Relaxed crystal structures

MoN (P-6m2), relaxed in r2SCAN:
{"group": "P-6m2", "cell": {"a": 2.852, "c": 17.071}, "sites": [["Mo", "1a", 0, 0, 0], ["Mo", "2g", 0, 0, 0.1665], ["Mo", "2g", 0, 0, 0.3329], ["Mo", "1b", 0, 0, 0.5], ["N", "2h", "1/3", "2/3", 0.0805], ["N", "2i", "2/3", "1/3", 0.2534], ["N", "2i", "2/3", "1/3", 0.4167]]}

MoN (R-3m), relaxed in r2SCAN:
{"group": "R-3m", "cell": {"a": 2.867, "c": 25.347}, "sites": [["Mo", "3a", 0, 0, 0], ["Mo", "6c", 0, 0, 0.1109], ["N", "3b", 0, 0, 0.5], ["N", "6c", 0, 0, 0.3916]]}

MoN (P-6m2), no spin, relaxed in r2SCAN:
{"group": "P-6m2", "cell": {"a": 2.851, "c": 11.382}, "sites": [["Mo", "2g", 0, 0, 0.1233], ["Mo", "2g", 0, 0, 0.3745], ["N", "1c", "1/3", "2/3", 0], ["N", "2i", "2/3", "1/3", 0.2576], ["N", "1f", "2/3", "1/3", 0.5]]}

MoN (P-6m2), no spin, relaxed in r2SCAN:
{"group": "P-6m2", "cell": {"a": 2.854, "c": 14.215}, "sites": [["Mo", "2g", 0, 0, 0.0988], ["Mo", "2g", 0, 0, 0.2992], ["Mo", "1b", 0, 0, 0.5], ["N", "1c", "1/3", "2/3", 0], ["N", "2i", "2/3", "1/3", 0.2047], ["N", "2i", "2/3", "1/3", 0.4008]]}
